Relaxed structures from a DFT study of CCCC adsorbed on Al-terminated θ-CuAl2(001)

They can include metastable forms and reference structures, such as a clean host or a free molecule. Learned potentials proposed many of the starting structures, and made any amorphous part.

A slab (Al64C4Cu24), relaxed in rev-vdW-DF2 with the first 48 atoms held:
92
Lattice="12.0884 0 0 0 12.0884 0 0 0 22.5" pbc="T T F"
Al 3.979 0.957 6
Al 10.023 0.957 6
Al 0.957 2.065 6
Al 7.001 2.065 6
Al 5.088 3.979 6
Al 11.132 3.979 6
Al 2.065 5.088 6
Al 8.11 5.088 6
Al 3.979 7.001 6
Al 10.023 7.001 6
Al 0.957 8.11 6
Al 7.001 8.11 6
Al 5.088 10.023 6
Al 11.132 10.023 6
Al 2.065 11.132 6
Al 8.11 11.132 6
Cu 0 0 7.218
Cu 6.044 0 7.218
Cu 3.022 3.022 7.218
Cu 9.066 3.022 7.218
Cu 0 6.044 7.218
Cu 6.044 6.044 7.218
Cu 3.022 9.066 7.218
Cu 9.066 9.066 7.218
Al 2.065 0.957 8.435
Al 8.11 0.957 8.435
Al 5.088 2.065 8.435
Al 11.132 2.065 8.435
Al 0.957 3.979 8.435
Al 7.001 3.979 8.435
Al 3.979 5.088 8.435
Al 10.023 5.088 8.435
Al 2.065 7.001 8.435
Al 8.11 7.001 8.435
Al 5.088 8.11 8.435
Al 11.132 8.11 8.435
Al 0.957 10.023 8.435
Al 7.001 10.023 8.435
Al 3.979 11.132 8.435
Al 10.023 11.132 8.435
Cu 0 0 9.653
Cu 6.044 0 9.653
Cu 3.022 3.022 9.653
Cu 9.066 3.022 9.653
Cu 0 6.044 9.653
Cu 6.044 6.044 9.653
Cu 3.022 9.066 9.653
Cu 9.066 9.066 9.653
Al 3.949 0.944 10.815
Al 10.022 0.959 10.833
Al 0.94 2.08 10.834
Al 6.979 2.082 10.819
Al 11.121 3.976 10.811
Al 2.075 5.116 10.778
Al 3.975 7.004 10.802
Al 9.973 6.956 10.8
Al 7.014 8.079 10.822
Al 5.115 9.99 10.817
Al 11.181 10.008 10.795
Al 2.045 11.116 10.845
Al 8.126 11.155 10.803
Al 5.067 3.994 10.883
Al 8.095 5.093 10.879
Al 1.005 8.102 10.859
Cu 12.087 6.03 12.05
Cu 9.053 3.045 12.147
Cu 3 3.075 12.15
Cu 3.045 9.077 12.106
Cu 9.063 9.084 12.08
Cu 6.037 12.066 12.114
Cu 6.024 6.016 12.184
Cu 0.006 12.047 12.181
Al 11.171 8.179 12.878
Al 8.1 0.945 13.122
Al 2.104 0.954 13.117
Al 5.059 2.034 13.131
Al 11.17 2.105 13.115
Al 6.91 3.873 13.129
Al 0.912 4.013 13.118
Al 3.689 5.36 13.069
Al 5.094 8.12 13.135
Al 6.982 9.985 13.103
Al 3.954 11.158 13.107
Al 9.947 11.185 13.09
Al 10.1 5 13.244
Al 7.929 7.146 13.318
Al 1.158 10.15 13.409
Al 1.83 7.289 13.454
C 9.395 6.428 14.445
C 0.508 8.553 14.409
C 10.408 7.233 14.845
C 11.439 8.001 14.943

A slab (Al64C4Cu24), relaxed in rev-vdW-DF2 with the first 48 atoms held:
92
Lattice="12.0884 0 0 0 12.0884 0 0 0 22.5" pbc="T T F"
Al 3.979 0.957 6
Al 10.023 0.957 6
Al 0.957 2.065 6
Al 7.001 2.065 6
Al 5.088 3.979 6
Al 11.132 3.979 6
Al 2.065 5.088 6
Al 8.11 5.088 6
Al 3.979 7.001 6
Al 10.023 7.001 6
Al 0.957 8.11 6
Al 7.001 8.11 6
Al 5.088 10.023 6
Al 11.132 10.023 6
Al 2.065 11.132 6
Al 8.11 11.132 6
Cu 0 0 7.218
Cu 6.044 0 7.218
Cu 3.022 3.022 7.218
Cu 9.066 3.022 7.218
Cu 0 6.044 7.218
Cu 6.044 6.044 7.218
Cu 3.022 9.066 7.218
Cu 9.066 9.066 7.218
Al 2.065 0.957 8.435
Al 8.11 0.957 8.435
Al 5.088 2.065 8.435
Al 11.132 2.065 8.435
Al 0.957 3.979 8.435
Al 7.001 3.979 8.435
Al 3.979 5.088 8.435
Al 10.023 5.088 8.435
Al 2.065 7.001 8.435
Al 8.11 7.001 8.435
Al 5.088 8.11 8.435
Al 11.132 8.11 8.435
Al 0.957 10.023 8.435
Al 7.001 10.023 8.435
Al 3.979 11.132 8.435
Al 10.023 11.132 8.435
Cu 0 0 9.653
Cu 6.044 0 9.653
Cu 3.022 3.022 9.653
Cu 9.066 3.022 9.653
Cu 0 6.044 9.653
Cu 6.044 6.044 9.653
Cu 3.022 9.066 9.653
Cu 9.066 9.066 9.653
Al 11.204 9.935 10.732
Al 3.968 0.953 10.826
Al 10.052 1.051 10.822
Al 0.931 2.087 10.776
Al 6.996 2.092 10.788
Al 5.09 3.995 10.835
Al 11.103 3.998 10.801
Al 8.124 5.114 10.779
Al 3.974 7.007 10.835
Al 10.029 7.004 10.847
Al 0.982 8.064 10.818
Al 6.991 8.129 10.842
Al 5.082 10.027 10.806
Al 8.12 11.202 10.818
Al 2.045 5.091 10.894
Al 2.081 11.118 10.853
Cu 9.064 9.093 12.012
Cu 0.065 0.029 12.101
Cu 6.081 0.051 12.149
Cu 9.07 3.058 12.105
Cu 2.957 3.048 12.164
Cu 12.05 6.015 12.21
Cu 6.066 6.099 12.154
Cu 3 9.069 12.16
Al 10.026 11.271 12.79
Al 0.76 9.854 13.047
Al 2.142 0.899 13.112
Al 5.112 2.192 13.081
Al 0.572 3.616 13.08
Al 3.954 5.149 13.128
Al 9.867 5.172 13.078
Al 5.158 8.227 13.094
Al 4.001 11.145 13.143
Al 7.045 4.063 13.155
Al 2.076 6.978 13.155
Al 6.957 10.111 13.241
Al 7.845 1.3 13.323
Al 8.023 7.069 13.401
Al 10.98 7.995 13.458
Al 10.71 1.705 13.557
C 9.12 8.583 14.082
C 9.307 0.394 14.347
C 8.855 9.916 14.471
C 9.148 11.169 14.716

A slab (Al64C4Cu24), relaxed in rev-vdW-DF2 with the first 48 atoms held:
92
Lattice="12.0884 0 0 0 12.0884 0 0 0 22.5" pbc="T T F"
Al 3.979 0.957 6
Al 10.023 0.957 6
Al 0.957 2.065 6
Al 7.001 2.065 6
Al 5.088 3.979 6
Al 11.132 3.979 6
Al 2.065 5.088 6
Al 8.11 5.088 6
Al 3.979 7.001 6
Al 10.023 7.001 6
Al 0.957 8.11 6
Al 7.001 8.11 6
Al 5.088 10.023 6
Al 11.132 10.023 6
Al 2.065 11.132 6
Al 8.11 11.132 6
Cu 0 0 7.218
Cu 6.044 0 7.218
Cu 3.022 3.022 7.218
Cu 9.066 3.022 7.218
Cu 0 6.044 7.218
Cu 6.044 6.044 7.218
Cu 3.022 9.066 7.218
Cu 9.066 9.066 7.218
Al 2.065 0.957 8.435
Al 8.11 0.957 8.435
Al 5.088 2.065 8.435
Al 11.132 2.065 8.435
Al 0.957 3.979 8.435
Al 7.001 3.979 8.435
Al 3.979 5.088 8.435
Al 10.023 5.088 8.435
Al 2.065 7.001 8.435
Al 8.11 7.001 8.435
Al 5.088 8.11 8.435
Al 11.132 8.11 8.435
Al 0.957 10.023 8.435
Al 7.001 10.023 8.435
Al 3.979 11.132 8.435
Al 10.023 11.132 8.435
Cu 0 0 9.653
Cu 6.044 0 9.653
Cu 3.022 3.022 9.653
Cu 9.066 3.022 9.653
Cu 0 6.044 9.653
Cu 6.044 6.044 9.653
Cu 3.022 9.066 9.653
Cu 9.066 9.066 9.653
Al 10.055 0.948 10.744
Al 0.963 2.075 10.806
Al 6.983 2.083 10.813
Al 5.096 3.957 10.79
Al 11.164 3.997 10.832
Al 2.093 5.104 10.825
Al 8.104 5.106 10.844
Al 3.99 6.999 10.812
Al 10.008 7.005 10.823
Al 6.983 8.095 10.789
Al 0.943 8.157 10.841
Al 11.121 10.037 10.809
Al 2.077 11.164 10.802
Al 3.991 0.957 10.88
Al 5.076 10.006 10.868
Al 8.142 11.121 10.863
Cu 6.098 0.001 12.059
Cu 12.05 0.022 12.08
Cu 9.102 3.131 12.121
Cu 6.047 5.987 12.118
Cu 0.023 6.08 12.137
Cu 3.022 9.083 12.144
Cu 9.076 9.096 12.145
Cu 3.061 2.981 12.155
Al 8.47 0.975 12.905
Al 11.215 2.162 13.058
Al 6.847 3.793 13.063
Al 0.987 3.994 13.132
Al 3.991 5.06 13.132
Al 9.961 5.255 13.101
Al 2.157 6.939 13.088
Al 11.244 8.194 13.084
Al 1.928 1 13.155
Al 8.047 7.041 13.172
Al 5.027 7.991 13.164
Al 6.936 9.752 13.19
Al 1.031 10.156 13.206
Al 3.724 11.161 13.283
Al 10.389 10.859 13.382
Al 4.965 1.963 13.47
C 5.278 0.05 14.009
C 6.54 11.534 14.214
C 9.109 11.87 14.454
C 7.817 11.835 14.59

A slab (Al64C4Cu24), relaxed in rev-vdW-DF2 with the first 48 atoms held:
92
Lattice="12.0884 0 0 0 12.0884 0 0 0 22.5" pbc="T T F"
Al 3.979 0.957 6
Al 10.023 0.957 6
Al 0.957 2.065 6
Al 7.001 2.065 6
Al 5.088 3.979 6
Al 11.132 3.979 6
Al 2.065 5.088 6
Al 8.11 5.088 6
Al 3.979 7.001 6
Al 10.023 7.001 6
Al 0.957 8.11 6
Al 7.001 8.11 6
Al 5.088 10.023 6
Al 11.132 10.023 6
Al 2.065 11.132 6
Al 8.11 11.132 6
Cu 0 0 7.218
Cu 6.044 0 7.218
Cu 3.022 3.022 7.218
Cu 9.066 3.022 7.218
Cu 0 6.044 7.218
Cu 6.044 6.044 7.218
Cu 3.022 9.066 7.218
Cu 9.066 9.066 7.218
Al 2.065 0.957 8.435
Al 8.11 0.957 8.435
Al 5.088 2.065 8.435
Al 11.132 2.065 8.435
Al 0.957 3.979 8.435
Al 7.001 3.979 8.435
Al 3.979 5.088 8.435
Al 10.023 5.088 8.435
Al 2.065 7.001 8.435
Al 8.11 7.001 8.435
Al 5.088 8.11 8.435
Al 11.132 8.11 8.435
Al 0.957 10.023 8.435
Al 7.001 10.023 8.435
Al 3.979 11.132 8.435
Al 10.023 11.132 8.435
Cu 0 0 9.653
Cu 6.044 0 9.653
Cu 3.022 3.022 9.653
Cu 9.066 3.022 9.653
Cu 0 6.044 9.653
Cu 6.044 6.044 9.653
Cu 3.022 9.066 9.653
Cu 9.066 9.066 9.653
Al 3.971 0.945 10.794
Al 10.002 0.953 10.806
Al 0.941 2.054 10.795
Al 11.164 3.94 10.756
Al 5.091 3.955 10.785
Al 2.099 5.111 10.804
Al 4.002 6.991 10.832
Al 0.95 8.127 10.774
Al 7.017 8.106 10.798
Al 5.107 10.017 10.823
Al 11.117 10.019 10.794
Al 8.125 11.155 10.785
Al 7.015 2.061 10.867
Al 8.139 5.136 10.868
Al 10.045 7.071 10.871
Al 2.065 11.115 10.878
Cu 2.958 3.029 12.08
Cu 9.091 3.058 12.094
Cu 0.073 6.112 12.096
Cu 9.084 9.123 12.116
Cu 6.112 0.067 12.18
Cu 6.1 6.029 12.165
Cu 2.996 9.081 12.169
Cu 0.009 11.992 12.152
Al 10.167 5.12 13.005
Al 2.074 0.934 13.104
Al 11.225 2.042 13.078
Al 6.672 3.847 13.148
Al 0.903 3.984 13.094
Al 2.203 6.914 13.092
Al 5.127 8.167 13.102
Al 0.608 9.649 13.074
Al 7.003 10.051 13.114
Al 3.981 11.188 13.111
Al 9.882 11.293 13.076
Al 4.838 1.951 13.225
Al 4.016 4.999 13.171
Al 7.889 7.298 13.313
Al 8.064 1.098 13.482
Al 10.747 7.795 13.582
C 8.194 2.941 14.143
C 9.399 6.529 14.399
C 8.723 4.044 14.741
C 9.184 5.239 14.86
